Relaxed crystal structures

Er6CoBr10 (P-1), relaxed in r2SCAN+rVV10:
{"group": "P-1", "cell": {"a": 7.124, "b": 8.779, "c": 8.931, "alpha": 108.3, "beta": 97.29, "gamma": 105.56}, "sites": [["Er", "2i", 0.0287, 0.7132, 0.9133], ["Er", "2i", 0.1197, 0.0429, 0.7518], ["Er", "2i", 0.3624, 0.1365, 0.1775], ["Co", "1a", 0, 0, 0], ["Br", "2i", 0.0884, 0.3739, 0.8207], ["Br", "2i", 0.2067, 0.7325, 0.6444], ["Br", "2i", 0.2655, 0.0898, 0.4662], ["Br", "2i", 0.3593, 0.4647, 0.2774], ["Br", "2i", 0.4498, 0.8141, 0.0893]]}

CoBr2 (Pna21), relaxed in r2SCAN+rVV10:
{"group": "Pna2_1", "cell": {"a": 6.671, "b": 7.916, "c": 6.393}, "sites": [["Co", "4a", 0.0801, 0.1263, 0.375], ["Br", "4a", 0.0758, 0.1267, 0.0001], ["Br", "4a", 0.0828, 0.6253, 0.0025]]}

ErCoO3 (Pnma), relaxed in r2SCAN+rVV10:
{"group": "Pbnm", "cell": {"a": 5.057, "b": 5.397, "c": 7.285}, "sites": [["Er", "4c", 0.9786, 0.0747, 0.25], ["Co", "4b", 0.5, 0, 0], ["O", "4c", 0.1038, 0.4708, 0.25], ["O", "8d", 0.6904, 0.3025, 0.0515]]}

Co2OBr2 (Fddd), relaxed in r2SCAN+rVV10:
{"group": "Fddd", "origin": 2, "cell": {"a": 6.358, "b": 10.885, "c": 9.999}, "sites": [["Co", "16c", 0, 0, 0], ["O", "8a", 0.125, 0.125, 0.125], ["Br", "16g", 0.125, 0.125, 0.4489]]}

CoBr2 (Pna21), relaxed in HSE06:
{"group": "Pna2_1", "cell": {"a": 6.886, "b": 8.664, "c": 6.638}, "sites": [["Co", "4a", 0.0719, 0.1261, 0.375], ["Br", "4a", 0.0593, 0.1127, 0.0091], ["Br", "4a", 0.0939, 0.6434, -0.0102]]}

AgCoBr3 (R3c), relaxed in r2SCAN+rVV10:
{"group": "R3c", "cell": {"a": 6.86, "c": 17.362}, "sites": [["Ag", "6a", 0, 0, 0], ["Co", "6a", 0, 0, 0.2281], ["Br", "18b", 0.0513, 0.3366, 0.3077]]}

Er3CoBr3 (I4132), no spin, relaxed in r2SCAN+rVV10:
{"group": "I4_132", "cell": {"a": 11.199}, "sites": [["Co", "8a", 0.125, 0.125, 0.125], ["Er", "24g", 0.125, 0.1067, 0.3567], ["Br", "24h", 0.125, 0.3856, 0.8644]]}

CoBr2 (Pnma), relaxed in r2SCAN+rVV10:
{"group": "Pnma", "cell": {"a": 12.677, "b": 3.766, "c": 5.935}, "sites": [["Co", "4c", 0.128, 0.25, 1.0059], ["Br", "4c", 0.7916, 0.25, 0.2314], ["Br", "4c", 0.9579, 0.25, 0.7647]]}

Co2SnBr6 (I4mm), relaxed in r2SCAN+rVV10:
{"group": "I4mm", "cell": {"a": 7.26, "c": 10.116}, "sites": [["Sn", "2a", 0, 0, 0.125], ["Co", "4b", 0, 0.5, -0.0223], ["Br", "8c", 0.2446, 0.2446, -0.0133], ["Br", "4b", 0, 0.5, 0.2322]]}

CoBrF (Pmn21), relaxed in r2SCAN+rVV10:
{"group": "Pmn2_1", "cell": {"a": 3.399, "b": 8.442, "c": 3.998}, "sites": [["Co", "2a", 0, 0.1509, 0], ["F", "2a", 0, 0.9632, 0.695], ["Br", "2a", 0, 0.6709, 0.277]]}
